Relaxed point defects in Sc5In3Mg4S16 (P2)

Each is one defect in a periodic cell, named by the atoms that it adds and removes. Nearby atoms may have rearranged, and its site needn't be the most stable one. Unless it was free, the lattice is the bulk crystal's, which may come from another functional.

Mg in place of one In atom (In5Mg9S32Sc10, charge +1), relaxed in r2SCAN+rVV10:
56
Lattice="7.5597 -7.5773 0.0008 -7.5597 -7.5773 -0.0008 7.5231 0 -10.6609" pbc="T T T"
Sc 7.516 -13.175 -10.637
S 13.228 -7.4 -10.612
Sc 3.782 -5.669 -10.64
S 5.635 -3.907 -10.636
S 5.654 -11.407 -10.511
S 5.67 -7.464 -10.535
S 1.856 -7.412 -10.496
Mg 9.586 -9.419 -9.443
Mg 1.948 -9.527 -9.263
S 7.447 -5.575 -8.153
S 7.432 -13.162 -8.054
S 11.349 -5.746 -8.134
S 3.849 -5.636 -8.064
Sc 5.662 -3.796 -8.056
In -1.828 -7.598 -8.016
S 3.953 -1.952 -8.01
Sc 5.464 -11.559 -7.927
S 3.996 -9.494 -7.901
In 5.671 -7.461 -7.867
S 7.473 -1.929 -7.914
S 7.972 -9.023 -7.565
Mg 9.373 -5.649 -6.727
Mg 1.868 -5.725 -6.622
S 9.096 -8.051 -6.068
S 5.601 -3.762 -5.451
Sc 3.687 -2.081 -5.461
S 5.567 -11.37 -5.413
S -2.063 -7.747 -5.436
In -0.087 -9.521 -5.304
Sc 3.771 -9.548 -5.312
S 1.861 -7.766 -5.277
S 5.629 -7.779 -5.329
S 1.88 -11.33 -5.232
S 1.809 -3.746 -5.232
Mg 7.355 -9.694 -5.085
Mg -1.941 -5.777 -3.996
Mg 5.688 -5.749 -4.012
S 3.626 -1.868 -2.858
Sc 1.897 -11.406 -2.655
S 0.074 -9.542 -2.719
S 3.673 -9.539 -2.737
In 1.877 -7.599 -2.698
Sc 1.884 -3.829 -2.702
S 0.118 -1.925 -2.656
S 3.609 -13.356 -2.575
S 0.126 -13.303 -2.575
S 0.076 -5.677 -2.616
S 3.693 -5.653 -2.616
In -5.73 -7.683 -2.314
Mg -1.954 -9.431 -1.342
Mg 5.657 -9.432 -1.304
S 1.907 -11.468 -0.075
S 1.912 -7.41 -0.113
Sc 0.006 -5.65 -0.054
Sc 3.797 -5.636 -0.075
S 1.92 -3.882 -0.104

Mg in place of one In atom (In11Mg17S64Sc20, charge -1), relaxed in r2SCAN+rVV10:
112
Lattice="-7.5231 7.5773 10.6609 7.5231 7.5773 -10.6609 -15.1194 0 -0.0017" pbc="T T T"
In -1.922 7.564 -8.003
In 5.631 7.566 -8.002
S -7.711 5.643 -7.939
S -3.72 5.633 -7.912
S -0.147 5.643 -7.938
S 3.833 5.632 -7.917
Mg 1.868 9.455 -6.66
Mg -5.706 9.462 -6.642
S -9.496 7.431 -5.392
S -1.936 7.433 -5.393
Sc -3.8 5.613 -5.326
Sc 3.764 5.613 -5.334
In -7.576 5.65 -5.331
In -0.016 5.651 -5.329
S -5.659 7.431 -5.272
S 1.902 7.435 -5.271
S -5.665 3.845 -5.239
S 1.895 3.842 -5.241
Mg -9.448 9.461 -4.021
Mg -1.902 9.454 -4.003
Sc -5.648 3.749 -2.652
Sc -13.212 3.753 -2.655
S -11.435 5.632 -2.749
S -7.443 5.642 -2.722
S -3.869 5.631 -2.742
S 0.112 5.641 -2.72
In -13.234 7.563 -2.662
In -5.667 7.565 -2.66
Sc -13.214 11.34 -2.661
Sc -5.696 11.37 -2.696
S -11.433 13.209 -2.729
S 0.108 13.217 -2.711
S -11.432 1.897 -2.581
S -7.474 1.93 -2.581
S -3.885 1.884 -2.581
S 0.095 1.915 -2.585
S -11.435 9.472 -2.581
S -7.471 9.479 -2.579
S -3.887 9.476 -2.578
S 0.092 9.491 -2.583
Mg -9.452 5.687 -1.323
Mg -1.891 5.688 -1.305
Mg -9.423 13.265 -1.335
Mg -1.909 13.264 -1.332
S -5.67 0.134 -0.061
S -13.226 3.677 -0.081
S -5.664 3.68 -0.076
S -13.229 11.252 -0.077
S -5.669 11.25 -0.082
S -13.227 0.135 -0.05
S -9.446 0.136 0.044
S -1.887 0.132 0.038
Sc -11.337 1.912 -0.002
Sc -7.549 1.912 -0.004
Sc -3.776 1.911 0.002
Sc -0.004 1.918 0.001
S -13.231 7.712 -0.048
S -9.45 7.714 0.045
S -5.671 7.708 -0.041
Sc -11.341 9.489 -0.001
Sc -7.552 9.495 -0.002
Sc -3.783 9.488 -0.002
Sc -0.007 9.49 0.002
S -9.448 3.673 0.074
S -1.889 3.672 0.082
S -1.888 7.712 0.06
S -9.452 11.253 0.078
S -1.894 11.256 0.075
Mg -13.255 5.688 1.332
Mg -5.65 5.687 1.332
Mg -13.226 13.264 1.321
Mg -5.667 13.266 1.305
S -15.206 1.902 2.576
S -11.243 1.896 2.577
S -7.649 1.914 2.582
S -3.671 1.901 2.576
S -15.202 9.508 2.578
S -11.246 9.476 2.577
S -7.653 9.491 2.583
S -3.672 9.461 2.579
Sc -16.982 3.793 2.694
Sc -9.464 3.763 2.658
S -15.212 5.64 2.746
S -11.245 5.632 2.728
S -7.666 5.642 2.714
In -16.964 7.536 2.704
In -9.449 7.555 2.664
Sc -9.465 11.33 2.652
Sc -1.91 11.326 2.651
S -3.68 5.629 2.753
Mg -13.228 9.414 4.022
Mg -5.659 9.425 4.001
S -16.989 3.851 5.242
S -9.461 3.858 5.234
S -17.012 11.423 5.237
S -9.452 11.421 5.24
Sc -18.805 5.615 5.338
Mg -15.101 5.639 5.331
Sc -11.397 5.615 5.321
In -7.54 5.647 5.332
S -16.988 7.416 5.283
S -9.465 7.418 5.263
S -13.212 3.85 5.417
S -5.62 3.857 5.426
S -13.213 7.416 5.377
S -5.615 7.419 5.394
Mg -16.972 9.414 6.637
Mg -9.421 9.425 6.657
S -14.988 5.641 7.915
S -11.402 5.629 7.908
In -13.235 7.536 7.955
In -20.753 7.554 7.992
